Relaxed structures from a DFT study of Cu substituting for Al at the Σ3 (112)[1-10] symmetric tilt grain boundary in CsCl-type IrAl

They can include metastable forms and reference structures, such as a clean host or a free molecule. Learned potentials proposed many of the starting structures, and made any amorphous part.

A periodic cell (Al63CuIr64), relaxed in r2SCAN:
128
Lattice="11.9744 0 0 0 11.9744 0 0 0 11.9744" pbc="T T T"
Ir 5.991 0.002 0.003
Ir 8.976 0.003 0.004
Ir 5.991 2.991 0.003
Ir 8.975 2.991 0.004
Ir 0.002 5.991 0.003
Ir 2.99 5.991 0.003
Ir 5.986 5.987 0.001
Ir 8.98 5.987 0.001
Ir 0.002 8.976 0.003
Ir 2.99 8.977 0.003
Ir 5.986 8.981 0.001
Ir 8.98 8.981 0.001
Cu 1.496 1.497 1.497
Al 4.448 1.497 1.497
Al 7.483 1.497 1.497
Al 10.518 1.497 1.497
Al 1.496 4.45 1.497
Al 4.486 4.487 1.497
Al 7.483 4.489 1.497
Al 10.48 4.487 1.497
Al 1.496 7.484 1.497
Al 4.487 7.484 1.497
Al 7.483 7.484 1.497
Al 10.479 7.484 1.497
Al 1.496 10.518 1.497
Al 4.486 10.481 1.497
Al 7.483 10.479 1.497
Al 10.48 10.481 1.497
Ir 5.991 0.002 2.991
Ir 8.975 0.003 2.992
Ir 3.01 3.011 3.011
Ir 5.99 2.991 2.991
Ir 8.975 2.991 2.991
Ir 11.956 3.011 3.011
Ir 0.002 5.991 2.992
Ir 2.99 5.991 2.992
Ir 5.986 5.987 2.994
Ir 8.98 5.987 2.994
Ir 0.002 8.976 2.992
Ir 2.99 8.977 2.992
Ir 5.986 8.981 2.994
Ir 8.98 8.981 2.994
Ir 3.01 11.957 3.011
Ir 11.956 11.957 3.012
Al 1.496 1.497 4.449
Al 4.485 1.497 4.487
Al 7.483 1.497 4.489
Al 10.48 1.497 4.487
Al 1.496 4.487 4.487
Al 4.483 4.484 4.484
Al 7.483 4.487 4.488
Al 10.483 4.484 4.484
Al 1.496 7.484 4.488
Al 4.486 7.484 4.487
Al 7.483 7.484 4.491
Al 10.48 7.484 4.488
Al 1.496 10.481 4.487
Al 4.483 10.483 4.484
Al 7.483 10.48 4.488
Al 10.483 10.484 4.484
Ir 0.002 0.003 5.992
Ir 2.99 0.002 5.992
Ir 5.986 0 5.988
Ir 8.98 0.001 5.988
Ir 0.002 2.991 5.992
Ir 2.99 2.991 5.992
Ir 5.986 2.993 5.988
Ir 8.98 2.993 5.987
Ir 0 5.987 5.988
Ir 2.992 5.987 5.988
Ir 5.985 5.985 5.986
Ir 8.981 5.986 5.986
Ir 0 8.981 5.988
Ir 2.992 8.981 5.988
Ir 5.985 8.982 5.986
Ir 8.981 8.982 5.986
Al 1.496 1.497 7.485
Al 4.488 1.497 7.485
Al 7.483 1.497 7.485
Al 10.478 1.497 7.485
Al 1.496 4.489 7.485
Al 4.486 4.487 7.485
Al 7.483 4.491 7.485
Al 10.48 4.487 7.485
Al 1.496 7.484 7.485
Al 4.49 7.484 7.485
Al 7.483 7.484 7.485
Al 10.477 7.484 7.485
Al 1.496 10.479 7.485
Al 4.486 10.48 7.485
Al 7.483 10.477 7.485
Al 10.48 10.48 7.485
Ir 0.002 0.003 8.977
Ir 2.99 0.003 8.977
Ir 5.986 0 8.982
Ir 8.98 0.001 8.982
Ir 0.002 2.991 8.977
Ir 2.99 2.991 8.977
Ir 5.986 2.993 8.982
Ir 8.98 2.993 8.982
Ir 0 5.987 8.981
Ir 2.992 5.987 8.981
Ir 5.985 5.986 8.983
Ir 8.981 5.986 8.983
Ir 0 8.981 8.981
Ir 2.992 8.981 8.982
Ir 5.985 8.982 8.983
Ir 8.981 8.982 8.983
Al 1.496 1.497 10.52
Al 4.486 1.497 10.483
Al 7.483 1.497 10.481
Al 10.481 1.497 10.483
Al 1.496 4.487 10.483
Al 4.483 4.484 10.485
Al 7.483 4.487 10.482
Al 10.483 4.484 10.485
Al 1.496 7.484 10.481
Al 4.486 7.484 10.482
Al 7.483 7.484 10.478
Al 10.48 7.484 10.482
Al 1.496 10.481 10.483
Al 4.483 10.483 10.485
Al 7.483 10.48 10.482
Al 10.483 10.484 10.485
Ir 3.01 3.011 11.958
Ir 11.956 3.011 11.958
Ir 3.01 11.957 11.958
Ir 11.956 11.957 11.958

A periodic cell (Al79CuIr80), relaxed in r2SCAN with the first 24 atoms held:
160
Lattice="8.4672 5.1851 0 -8.4672 5.1851 0 0 0 24.7844" pbc="T T T"
Ir -2.117 1.778 0
Ir 2.117 1.778 0
Al -6.35 4.373 0
Al -2.117 4.373 0
Al 2.117 4.373 0
Al 6.35 4.373 0
Ir -2.117 6.963 0
Ir 2.117 6.963 0
Al 0 0.901 1.334
Al -4.234 6.087 1.334
Al 0 6.087 1.334
Al 4.234 6.087 1.334
Ir -4.233 3.48 1.367
Ir 0 3.48 1.367
Ir 4.233 3.48 1.367
Ir 0 8.665 1.367
Al 0 0.901 23.45
Ir -4.233 3.48 23.418
Ir 0 3.48 23.418
Ir 4.233 3.48 23.418
Al -4.234 6.087 23.45
Al 0 6.087 23.45
Al 4.234 6.087 23.45
Ir 0 8.665 23.418
Al -2.117 2.602 2.496
Al 2.117 2.602 2.498
Ir -6.352 5.202 2.525
Ir -2.117 5.202 2.525
Ir 2.116 5.201 2.524
Ir 6.349 5.201 2.524
Al -2.118 7.787 2.498
Al 2.117 7.787 2.496
Al -4.234 4.335 3.748
Al 0.001 4.332 3.749
Al -0.002 9.517 3.749
Ir -0.001 1.736 3.778
Al 4.233 4.332 3.751
Ir -4.234 6.922 3.782
Ir -0.001 6.921 3.778
Ir 4.233 6.923 3.775
Ir -2.117 3.464 4.976
Ir 2.117 3.461 4.981
Al -6.351 6.053 4.974
Al -2.116 6.053 4.974
Al 2.118 6.051 4.969
Al 6.349 6.051 4.969
Ir -2.118 8.646 4.981
Ir 2.116 8.649 4.976
Al -4.233 2.595 6.199
Al 0 2.592 6.201
Al 4.234 2.598 6.217
Ir -4.233 5.188 6.198
Ir 0.004 5.184 6.198
Ir 4.234 5.192 6.196
Ir 8.463 5.184 6.198
Al 0.001 7.777 6.201
Ir -2.119 1.729 7.408
Ir 2.108 1.722 7.42
Al -6.353 4.322 7.429
Al -2.113 4.322 7.429
Al 2.124 4.32 7.437
Al 6.344 4.32 7.437
Ir -2.107 6.907 7.42
Ir 2.12 6.915 7.407
Ir 0.004 3.446 8.617
Ir 4.234 3.442 8.608
Ir -4.233 3.455 8.608
Ir -0.002 8.631 8.617
Al -0.013 0.852 8.658
Al -4.232 6.045 8.651
Al 0.017 6.037 8.657
Al 4.235 6.022 8.676
Al -2.115 2.591 9.897
Al 2.145 2.618 9.926
Ir -6.357 5.175 9.863
Ir -2.107 5.176 9.864
Ir 2.124 5.188 9.86
Ir 6.348 5.187 9.862
Al -2.143 7.802 9.925
Al 2.117 7.776 9.897
Ir 0.002 1.717 11.03
Ir -4.234 6.879 11.028
Ir 0 6.901 11.029
Ir 4.235 6.943 11.021
Al -4.233 4.301 11.052
Al 0.007 4.299 11.058
Al -0.005 9.484 11.059
Cu 4.233 4.285 11.197
Ir -2.121 3.402 12.397
Ir 2.021 3.362 12.431
Al -6.345 5.984 12.388
Al -2.121 5.985 12.388
Al 2.137 5.968 12.364
Al 6.331 5.968 12.365
Ir -2.026 8.549 12.43
Ir 2.112 8.586 12.397
Al 4.235 4.264 13.634
Al -4.233 4.276 13.722
Al -0.007 4.285 13.723
Ir 4.236 6.882 13.739
Al 0.009 9.47 13.723
Ir -0.007 1.698 13.756
Ir -4.232 6.877 13.755
Ir 0.011 6.883 13.756
Al -2.119 2.573 14.88
Al 2.12 2.575 14.884
Ir -6.352 5.158 14.919
Ir -2.112 5.159 14.919
Ir 2.127 5.162 14.904
Ir 6.343 5.163 14.905
Al -2.117 7.76 14.884
Al 2.122 7.757 14.88
Al -0.005 0.843 16.131
Al -4.232 6.033 16.132
Al 0.009 6.028 16.131
Al 4.235 6.028 16.123
Ir -4.232 3.439 16.167
Ir 0.001 3.439 16.168
Ir 4.235 3.446 16.152
Ir 0 8.624 16.168
Al 2.12 4.314 17.347
Al 6.349 4.314 17.348
Ir -2.117 1.717 17.367
Ir 2.118 1.717 17.366
Al -6.35 4.313 17.355
Al -2.115 4.313 17.355
Ir -2.115 6.902 17.366
Ir 2.12 6.902 17.367
Al 0.001 2.586 18.585
Ir -4.233 5.18 18.585
Ir 0.002 5.179 18.585
Ir 4.234 5.18 18.583
Al -4.233 7.775 18.576
Al 0.001 7.771 18.585
Al 4.234 7.772 18.585
Ir 0 10.364 18.585
Ir -2.116 3.457 19.804
Ir 2.118 3.457 19.802
Al -6.35 6.046 19.814
Al -2.116 6.046 19.814
Al 2.118 6.045 19.814
Al 6.35 6.045 19.814
Ir -2.117 8.642 19.802
Ir 2.117 8.642 19.805
Ir 0 1.732 21.005
Al -4.234 4.329 21.036
Al 0.001 4.328 21.036
Al 4.233 4.328 21.035
Ir -4.233 6.918 21.004
Ir 0 6.917 21.005
Ir 4.234 6.918 21.006
Al -0.001 9.513 21.036
Al -2.116 2.599 22.289
Al 2.117 2.599 22.288
Ir -6.35 5.199 22.259
Ir -2.116 5.199 22.259
Ir 2.118 5.199 22.259
Ir 6.35 5.199 22.259
Al -2.117 7.784 22.288
Al 2.117 7.784 22.289

A periodic cell (Al79CuIr80), relaxed in r2SCAN with the first 24 atoms held:
160
Lattice="8.4672 5.1851 0 -8.4672 5.1851 0 0 0 24.7844" pbc="T T T"
Ir -2.117 1.778 0
Ir 2.117 1.778 0
Al -6.35 4.373 0
Al -2.117 4.373 0
Al 2.117 4.373 0
Al 6.35 4.373 0
Ir -2.117 6.963 0
Ir 2.117 6.963 0
Al 0 0.901 1.334
Al -4.234 6.087 1.334
Al 0 6.087 1.334
Al 4.234 6.087 1.334
Ir -4.233 3.48 1.367
Ir 0 3.48 1.367
Ir 4.233 3.48 1.367
Ir 0 8.665 1.367
Al 0 0.901 23.45
Ir -4.233 3.48 23.418
Ir 0 3.48 23.418
Ir 4.233 3.48 23.418
Al -4.234 6.087 23.45
Al 0 6.087 23.45
Al 4.234 6.087 23.45
Ir 0 8.665 23.418
Al -2.117 2.6 2.497
Al 2.117 2.598 2.497
Ir -6.351 5.198 2.523
Ir -2.118 5.199 2.527
Ir 2.116 5.198 2.523
Ir 6.349 5.2 2.521
Al -2.117 7.784 2.5
Al 2.116 7.784 2.497
Al 4.234 4.328 3.748
Al -0.002 9.513 3.748
Ir -0.001 1.733 3.774
Al -4.235 4.329 3.75
Al -0.001 4.329 3.751
Ir -4.234 6.915 3.777
Ir -0.001 6.915 3.777
Ir 4.233 6.918 3.774
Ir -2.118 3.458 4.977
Ir 2.119 3.453 4.977
Al -6.353 6.043 4.969
Al 2.118 6.043 4.969
Al 6.35 6.046 4.969
Al -2.117 6.05 4.986
Ir -2.117 8.646 4.975
Ir 2.113 8.638 4.977
Al 0.002 2.586 6.198
Ir -4.242 5.174 6.198
Ir 0.008 5.174 6.198
Ir 4.24 5.181 6.189
Ir 8.461 5.181 6.189
Al -4.23 7.769 6.2
Al -0.004 7.769 6.201
Al 4.232 7.771 6.198
Ir -2.117 1.723 7.407
Ir 2.114 1.709 7.41
Al -6.359 4.31 7.432
Al -2.116 4.318 7.432
Al 2.126 4.31 7.432
Ir -2.117 6.897 7.402
Ir 2.12 6.894 7.41
Al 6.35 4.294 7.458
Al 0 0.846 8.646
Ir -4.24 3.442 8.613
Ir 0.008 3.442 8.613
Ir 4.214 3.444 8.602
Al 4.235 6.03 8.646
Ir 0.021 8.63 8.603
Al -4.212 6.048 8.66
Al -0.02 6.048 8.66
Al -2.116 2.589 9.896
Al 2.12 2.579 9.894
Ir -2.117 5.148 9.874
Ir -6.358 5.164 9.869
Ir 2.127 5.163 9.869
Ir 6.352 5.209 9.861
Cu -2.116 7.795 9.939
Al 2.115 7.763 9.895
Ir 0.006 1.707 11.032
Al 4.267 4.252 11.034
Ir -4.264 6.867 11.039
Ir 0.031 6.867 11.04
Ir 4.228 6.892 11.032
Al -0.035 9.436 11.035
Al -4.237 4.28 11.052
Al 0.002 4.28 11.051
Ir -2.123 3.405 12.399
Ir 2.107 3.408 12.395
Al -6.34 5.996 12.379
Al -2.117 6.02 12.358
Al 2.106 5.997 12.379
Al 6.35 5.999 12.383
Ir -2.122 8.611 12.444
Ir 2.114 8.594 12.395
Al -4.232 4.296 13.718
Al -0.002 4.296 13.718
Al 4.231 4.295 13.714
Al 0.002 9.48 13.714
Ir 0.004 1.713 13.756
Ir -4.227 6.901 13.765
Ir -0.004 6.902 13.765
Ir 4.232 6.898 13.756
Al -2.116 2.591 14.882
Al 2.12 2.589 14.881
Ir -6.351 5.174 14.912
Ir -2.116 5.176 14.913
Ir 2.119 5.174 14.912
Ir 6.351 5.179 14.916
Al -2.116 7.777 14.89
Al 2.115 7.774 14.881
Al 0.001 0.858 16.134
Al -4.232 6.043 16.135
Al 0.001 6.043 16.135
Al 4.234 6.043 16.134
Ir -4.234 3.454 16.167
Ir 0.002 3.454 16.167
Ir 4.234 3.455 16.17
Ir 0.001 8.64 16.17
Ir -2.116 1.727 17.367
Ir 2.117 1.727 17.368
Al -6.35 4.324 17.355
Al -2.116 4.324 17.352
Al 2.118 4.324 17.354
Al 6.351 4.324 17.356
Ir -2.116 6.913 17.37
Ir 2.118 6.913 17.368
Ir 0 0.004 18.588
Al -4.233 2.596 18.586
Al 0 2.596 18.585
Al 4.234 2.596 18.586
Ir -4.233 5.188 18.586
Ir 0.001 5.188 18.586
Ir 4.234 5.189 18.588
Al 0 7.781 18.586
Ir -2.117 3.463 19.804
Ir 2.117 3.463 19.805
Al -6.35 6.052 19.816
Al -2.117 6.052 19.816
Al 2.117 6.052 19.816
Al 6.351 6.053 19.816
Ir -2.117 8.649 19.806
Ir 2.117 8.648 19.805
Ir 0 1.737 21.006
Al -4.234 4.333 21.038
Al 0 4.333 21.038
Al 4.233 4.333 21.038
Ir -4.234 6.922 21.006
Ir 0 6.921 21.006
Ir 4.234 6.922 21.006
Al 0 9.518 21.038
Al -2.116 2.602 22.289
Al 2.117 2.602 22.29
Ir -6.35 5.202 22.26
Ir -2.117 5.202 22.259
Ir 2.117 5.202 22.26
Ir 6.351 5.202 22.26
Al -2.117 7.787 22.29
Al 2.117 7.787 22.29

A periodic cell (Al79CuIr80), relaxed in r2SCAN with the first 24 atoms held:
160
Lattice="8.4672 5.1851 0 -8.4672 5.1851 0 0 0 24.7844" pbc="T T T"
Ir -2.117 1.778 0
Ir 2.117 1.778 0
Al -6.35 4.373 0
Al -2.117 4.373 0
Al 2.117 4.373 0
Al 6.35 4.373 0
Ir -2.117 6.963 0
Ir 2.117 6.963 0
Al 0 0.901 1.334
Al -4.234 6.087 1.334
Al 0 6.087 1.334
Al 4.234 6.087 1.334
Ir -4.233 3.48 1.367
Ir 0 3.48 1.367
Ir 4.233 3.48 1.367
Ir 0 8.665 1.367
Al 0 0.901 23.45
Ir -4.233 3.48 23.418
Ir 0 3.48 23.418
Ir 4.233 3.48 23.418
Al -4.234 6.087 23.45
Al 0 6.087 23.45
Al 4.234 6.087 23.45
Ir 0 8.665 23.418
Al -2.117 2.601 2.496
Al 2.116 2.601 2.495
Ir -6.351 5.2 2.524
Ir -2.118 5.201 2.525
Ir 2.116 5.2 2.524
Ir 6.349 5.201 2.523
Al -2.117 7.786 2.495
Al 2.117 7.786 2.495
Al -4.234 4.331 3.748
Al -0.001 4.331 3.748
Al 4.232 4.331 3.747
Al -0.001 9.517 3.747
Ir -0.001 1.735 3.777
Ir -4.234 6.92 3.777
Ir -0.001 6.92 3.777
Ir 4.233 6.92 3.777
Ir -2.117 3.46 4.979
Ir 2.117 3.46 4.978
Al -6.35 6.049 4.969
Al -2.117 6.05 4.97
Al 2.116 6.049 4.969
Al 6.35 6.05 4.968
Ir -2.117 8.647 4.974
Ir 2.116 8.645 4.978
Ir 0 -0.001 6.195
Al 0 2.591 6.201
Ir -4.234 5.182 6.197
Ir 0.001 5.182 6.197
Ir 4.233 5.184 6.195
Al -4.233 7.776 6.198
Al -0.001 7.776 6.197
Al 4.233 7.776 6.2
Ir -2.116 1.722 7.414
Ir 2.119 1.72 7.414
Al -6.352 4.316 7.432
Al -2.116 4.318 7.431
Al 2.119 4.316 7.432
Al 6.351 4.316 7.428
Ir -2.116 6.914 7.406
Ir 2.116 6.905 7.414
Ir -4.239 3.442 8.617
Ir 0.007 3.442 8.618
Ir 4.238 3.446 8.612
Ir -0.003 8.631 8.612
Al 0.004 0.848 8.651
Al -4.234 6.038 8.652
Al 0.003 6.038 8.652
Al 4.231 6.033 8.65
Ir -2.116 5.175 9.823
Al -2.116 2.584 9.899
Al 2.124 2.579 9.909
Ir -6.347 5.162 9.869
Ir 2.116 5.162 9.869
Ir 6.352 5.165 9.86
Al -2.116 7.748 9.932
Al 2.112 7.765 9.908
Ir 0.006 1.7 11.026
Ir -4.252 6.894 11.032
Ir 0.021 6.895 11.031
Ir 4.228 6.885 11.026
Al -4.191 4.302 11.071
Al -0.044 4.303 11.071
Al 4.229 4.279 11.06
Al 0.003 9.465 11.06
Ir -2.127 3.291 12.392
Ir 2.073 3.411 12.392
Cu -2.111 5.902 12.393
Al -6.351 5.993 12.393
Al 2.117 5.993 12.393
Al 6.351 5.954 12.393
Ir -2.123 8.589 12.392
Ir 2.145 8.596 12.392
Al -4.191 4.303 13.715
Al -0.044 4.303 13.716
Al 4.23 4.28 13.726
Al 0.004 9.465 13.726
Ir 0.007 1.701 13.76
Ir -4.251 6.895 13.754
Ir 0.021 6.896 13.755
Ir 4.228 6.886 13.76
Al -2.116 2.586 14.886
Al 2.124 2.58 14.876
Ir -6.347 5.162 14.916
Ir 2.116 5.162 14.916
Ir 6.351 5.166 14.925
Al -2.116 7.75 14.854
Al 2.112 7.766 14.877
Ir -2.117 5.176 14.963
Al 0.004 0.85 16.135
Al -4.235 6.039 16.134
Al 0.003 6.039 16.134
Al 4.231 6.035 16.135
Ir -4.239 3.443 16.168
Ir 0.007 3.443 16.168
Ir 4.238 3.447 16.174
Ir -0.003 8.632 16.174
Ir -2.116 1.723 17.371
Ir 2.119 1.721 17.371
Al -6.351 4.317 17.354
Al -2.116 4.319 17.354
Al 2.119 4.317 17.354
Al 6.351 4.317 17.357
Ir -2.116 6.914 17.379
Ir 2.116 6.906 17.371
Ir 0 0 18.59
Al -4.233 2.592 18.585
Al 0.001 2.592 18.585
Ir -4.234 5.183 18.589
Ir 0.001 5.183 18.589
Ir 4.234 5.185 18.59
Al -4.232 7.777 18.588
Al -0.001 7.777 18.588
Ir -2.117 3.461 19.806
Ir 2.117 3.46 19.807
Al -6.35 6.049 19.816
Al 2.117 6.049 19.816
Al -2.117 6.05 19.815
Al 6.351 6.05 19.817
Ir -2.117 8.648 19.811
Ir 2.116 8.645 19.807
Ir 0 1.736 21.007
Al -4.234 4.331 21.037
Al 0 4.331 21.037
Al 4.233 4.331 21.038
Ir -4.234 6.92 21.008
Ir 0 6.92 21.008
Ir 4.234 6.921 21.008
Al 0 9.516 21.038
Al -2.116 2.601 22.289
Al 2.117 2.601 22.289
Ir -6.35 5.201 22.261
Ir -2.117 5.201 22.26
Ir 2.117 5.201 22.261
Ir 6.351 5.202 22.262
Al -2.117 7.786 22.29
Al 2.117 7.786 22.289

A slab (Al79CuIr80), relaxed in r2SCAN with the first 24 atoms held:
160
Lattice="8.4672 5.1851 0 -8.4672 5.1851 0 0 0 36.31" pbc="T T F"
Al -0.002 0.932 17.431
Ir -4.236 3.514 17.407
Ir -0.002 3.514 17.407
Ir 4.231 3.514 17.407
Al -4.236 6.117 17.431
Al -0.002 6.117 17.431
Al 4.231 6.117 17.431
Ir -0.002 8.699 17.407
Ir -2.119 1.817 18.763
Ir 2.114 1.817 18.763
Al -6.353 4.407 18.77
Al -2.119 4.407 18.77
Al 2.114 4.407 18.77
Al 6.348 4.407 18.77
Ir -2.119 7.002 18.763
Ir 2.114 7.002 18.763
Al -0.002 0.924 20.101
Ir -4.236 3.503 20.126
Ir -0.002 3.503 20.126
Ir 4.231 3.503 20.126
Al -4.236 6.109 20.101
Al -0.002 6.109 20.101
Al 4.231 6.109 20.101
Ir -0.002 8.688 20.126
Al -6.35 5.964 6.5
Al -2.116 5.964 6.5
Al 2.118 5.964 6.5
Al 6.351 5.964 6.5
Ir -2.118 3.368 6.652
Ir 2.116 3.368 6.652
Ir -2.118 8.553 6.652
Ir 2.116 8.553 6.652
Al -4.236 4.298 7.505
Al -0.002 4.298 7.505
Al 4.231 4.298 7.505
Al -0.002 9.483 7.505
Ir 0 1.656 7.675
Ir -4.233 6.841 7.675
Ir 0 6.841 7.675
Ir 4.234 6.841 7.675
Al -2.119 2.574 8.923
Al 2.114 2.574 8.923
Al -2.119 7.759 8.923
Al 2.114 7.759 8.923
Ir -6.354 5.17 8.963
Ir -2.12 5.17 8.963
Ir 2.113 5.17 8.963
Ir 6.347 5.17 8.963
Al -0.003 0.875 10.07
Al -4.237 6.06 10.07
Al -0.003 6.06 10.07
Al 4.23 6.06 10.07
Ir -4.238 3.474 10.155
Ir -0.004 3.474 10.155
Ir 4.23 3.474 10.155
Ir -0.004 8.659 10.155
Al -6.353 4.332 11.349
Al -2.12 4.332 11.349
Al 2.114 4.332 11.349
Al 6.347 4.332 11.349
Ir -2.121 1.737 11.372
Ir 2.113 1.737 11.372
Ir -2.121 6.922 11.372
Ir 2.113 6.922 11.371
Ir -0.004 0.03 12.587
Al -4.237 2.619 12.553
Al -0.003 2.619 12.553
Al 4.23 2.619 12.553
Ir -4.238 5.215 12.587
Ir -0.004 5.215 12.587
Ir 4.229 5.215 12.587
Al -0.003 7.804 12.553
Ir -2.12 3.487 13.797
Ir 2.113 3.487 13.797
Al -6.354 6.076 13.802
Al -2.12 6.076 13.802
Al 2.113 6.076 13.802
Al 6.347 6.076 13.802
Ir -2.12 8.672 13.797
Ir 2.113 8.672 13.797
Ir -0.003 1.77 14.999
Al -4.237 4.363 15.017
Al -0.003 4.363 15.017
Al 4.23 4.363 15.017
Ir -4.237 6.955 14.999
Ir -0.003 6.955 14.999
Ir 4.23 6.955 14.999
Al -0.003 9.548 15.017
Ir -6.353 5.231 16.248
Ir -2.12 5.231 16.248
Ir 2.114 5.231 16.248
Ir 6.347 5.231 16.248
Al -2.119 2.633 16.271
Al 2.114 2.633 16.271
Al -2.119 7.818 16.271
Al 2.114 7.818 16.271
Al -2.119 2.627 21.268
Al 2.115 2.626 21.27
Ir -6.353 5.227 21.28
Ir -2.119 5.228 21.279
Ir 2.114 5.228 21.277
Ir 6.348 5.228 21.277
Al -2.12 7.811 21.27
Al 2.114 7.812 21.268
Ir -0.003 1.755 22.533
Al -4.237 4.353 22.512
Al -0.002 4.351 22.513
Al 4.23 4.35 22.511
Ir -4.237 6.942 22.536
Ir -0.004 6.94 22.533
Ir 4.23 6.942 22.529
Al -0.004 9.536 22.513
Ir -2.121 3.488 23.722
Ir 2.113 3.488 23.723
Al 2.113 6.07 23.744
Al 6.348 6.071 23.744
Ir -2.122 8.672 23.723
Ir 2.112 8.673 23.722
Al -6.354 6.072 23.751
Al -2.12 6.072 23.751
Ir -0.006 0.004 24.943
Ir -4.237 5.191 24.942
Ir -0.002 5.189 24.943
Ir 4.23 5.193 24.931
Al -4.237 2.603 24.963
Al -0.002 2.602 24.966
Al 4.23 2.603 24.983
Al -0.005 7.787 24.966
Ir -2.119 1.744 26.147
Ir 2.112 6.929 26.147
Ir 2.104 1.738 26.16
Al -6.356 4.33 26.235
Al -2.118 4.33 26.235
Al 2.116 4.329 26.238
Al 6.344 4.329 26.238
Ir -2.111 6.923 26.161
Ir -4.237 3.44 27.339
Ir -0.001 3.442 27.346
Ir 4.229 3.441 27.343
Ir -0.007 8.627 27.346
Al -0.015 0.839 27.401
Al -4.236 6.029 27.387
Al 0.009 6.024 27.401
Al 4.231 6.019 27.374
Ir -6.352 5.108 28.627
Ir -2.118 5.107 28.627
Ir 2.126 5.139 28.617
Ir 6.338 5.138 28.616
Al -2.108 2.574 28.791
Al 2.16 2.599 28.805
Al -2.166 7.782 28.804
Al 2.1 7.761 28.79
Ir 4.229 6.808 29.639
Ir 0.028 1.68 29.657
Ir -4.236 6.715 29.674
Ir -0.032 6.864 29.657
Al -4.235 4.192 29.821
Al 0.018 4.267 29.801
Al -0.019 9.451 29.8
Cu 4.235 4.184 29.856

A slab (Al79CuIr80), relaxed in r2SCAN with the first 24 atoms held:
160
Lattice="8.4672 5.1851 0 -8.4672 5.1851 0 0 0 36.31" pbc="T T F"
Al -0.002 0.932 17.431
Ir -4.236 3.514 17.407
Ir -0.002 3.514 17.407
Ir 4.231 3.514 17.407
Al -4.236 6.117 17.431
Al -0.002 6.117 17.431
Al 4.231 6.117 17.431
Ir -0.002 8.699 17.407
Ir -2.119 1.817 18.763
Ir 2.114 1.817 18.763
Al -6.353 4.407 18.77
Al -2.119 4.407 18.77
Al 2.114 4.407 18.77
Al 6.348 4.407 18.77
Ir -2.119 7.002 18.763
Ir 2.114 7.002 18.763
Al -0.002 0.924 20.101
Ir -4.236 3.503 20.126
Ir -0.002 3.503 20.126
Ir 4.231 3.503 20.126
Al -4.236 6.109 20.101
Al -0.002 6.109 20.101
Al 4.231 6.109 20.101
Ir -0.002 8.688 20.126
Al -6.315 5.946 6.545
Al -2.155 5.947 6.545
Al 2.122 5.964 6.487
Al 6.346 5.964 6.487
Ir -2.097 3.329 6.658
Ir 2.096 3.387 6.653
Ir 2.093 8.513 6.659
Ir -2.103 8.571 6.653
Cu -4.236 4.344 7.426
Al -0.015 4.307 7.535
Al 4.23 4.318 7.5
Al 0.008 9.492 7.532
Ir -0.001 1.667 7.665
Ir -4.237 6.88 7.718
Ir -0.002 6.853 7.665
Ir 4.233 6.897 7.671
Al -2.129 2.594 8.932
Al 2.108 2.58 8.926
Al -2.116 7.765 8.926
Al 2.124 7.779 8.932
Ir -6.35 5.179 8.981
Ir -2.126 5.179 8.982
Ir 2.111 5.183 8.962
Ir 6.348 5.182 8.961
Al 0.004 0.878 10.064
Ir 4.23 3.486 10.148
Al -4.238 6.057 10.077
Al -0.013 6.064 10.064
Al 4.23 6.076 10.061
Ir -4.237 3.478 10.176
Ir 0 3.475 10.16
Ir -0.008 8.659 10.16
Al 2.114 4.338 11.348
Al 6.346 4.338 11.348
Ir -2.112 1.738 11.372
Ir 2.113 1.748 11.382
Al -6.354 4.336 11.354
Al -2.12 4.336 11.354
Ir -2.121 6.933 11.383
Ir 2.105 6.924 11.373
Al -4.237 2.623 12.544
Ir -0.003 0.033 12.589
Al -0.003 2.622 12.558
Al 4.23 2.625 12.551
Ir -4.238 5.223 12.592
Ir -0.005 5.218 12.589
Ir 4.229 5.218 12.58
Al -0.004 7.807 12.558
Ir -2.121 3.489 13.799
Ir 2.114 3.492 13.801
Al -6.354 6.08 13.804
Al -2.12 6.08 13.804
Al 2.114 6.079 13.801
Al 6.347 6.079 13.801
Ir -2.121 8.678 13.802
Ir 2.114 8.674 13.799
Ir -0.004 1.772 15.001
Al -4.237 4.364 15.018
Al -0.004 4.365 15.018
Al 4.23 4.366 15.017
Ir -4.237 6.958 15
Ir -0.004 6.957 15.001
Ir 4.23 6.956 14.996
Al -0.003 9.55 15.018
Ir -6.353 5.232 16.249
Ir -2.12 5.232 16.249
Ir 2.114 5.232 16.248
Ir 6.347 5.232 16.249
Al -2.12 2.634 16.272
Al 2.115 2.634 16.272
Al -2.12 7.819 16.272
Al 2.115 7.819 16.271
Al -2.119 2.627 21.269
Al 2.114 2.627 21.269
Ir -6.353 5.228 21.278
Ir -2.12 5.228 21.278
Ir 2.114 5.228 21.279
Ir 6.348 5.228 21.278
Al -2.119 7.812 21.269
Al 2.114 7.812 21.269
Ir -0.004 1.754 22.534
Al -4.237 4.35 22.512
Al -0.003 4.35 22.512
Al 4.23 4.35 22.512
Ir -4.237 6.939 22.534
Ir -0.003 6.939 22.534
Ir 4.23 6.939 22.534
Al -0.004 9.535 22.512
Ir -2.121 3.487 23.723
Ir 2.112 3.487 23.723
Al -6.354 6.07 23.748
Al -2.12 6.07 23.748
Al 2.114 6.07 23.748
Al 6.347 6.07 23.748
Ir -2.121 8.672 23.723
Ir 2.112 8.672 23.723
Ir -4.238 5.186 24.944
Ir -0.004 5.186 24.944
Ir 4.229 5.186 24.944
Ir 8.463 5.186 24.944
Al -4.237 2.6 24.966
Al -0.003 2.6 24.966
Al 4.23 2.6 24.966
Al -0.003 7.785 24.966
Ir -2.121 1.741 26.157
Ir 2.113 1.741 26.157
Al -6.354 4.329 26.24
Al -2.12 4.329 26.24
Al 2.113 4.329 26.24
Al 6.347 4.329 26.24
Ir -2.121 6.926 26.157
Ir 2.113 6.926 26.157
Al -0.003 0.839 27.388
Ir -4.237 3.436 27.351
Ir -0.004 3.436 27.351
Ir 4.23 3.436 27.351
Al -4.236 6.024 27.388
Al -0.003 6.024 27.388
Al 4.231 6.024 27.388
Ir -0.004 8.621 27.351
Ir -6.35 5.107 28.639
Ir -2.116 5.107 28.639
Ir 2.117 5.107 28.639
Ir 6.351 5.107 28.639
Al -2.119 2.563 28.804
Al 2.115 2.563 28.804
Al -2.119 7.748 28.804
Al 2.115 7.749 28.804
Ir -0.001 1.634 29.66
Ir -4.234 6.819 29.66
Ir -0.001 6.819 29.66
Ir 4.233 6.819 29.66
Al -4.233 4.229 29.813
Al 0.001 4.229 29.813
Al 4.234 4.229 29.813
Al 0.001 9.414 29.813
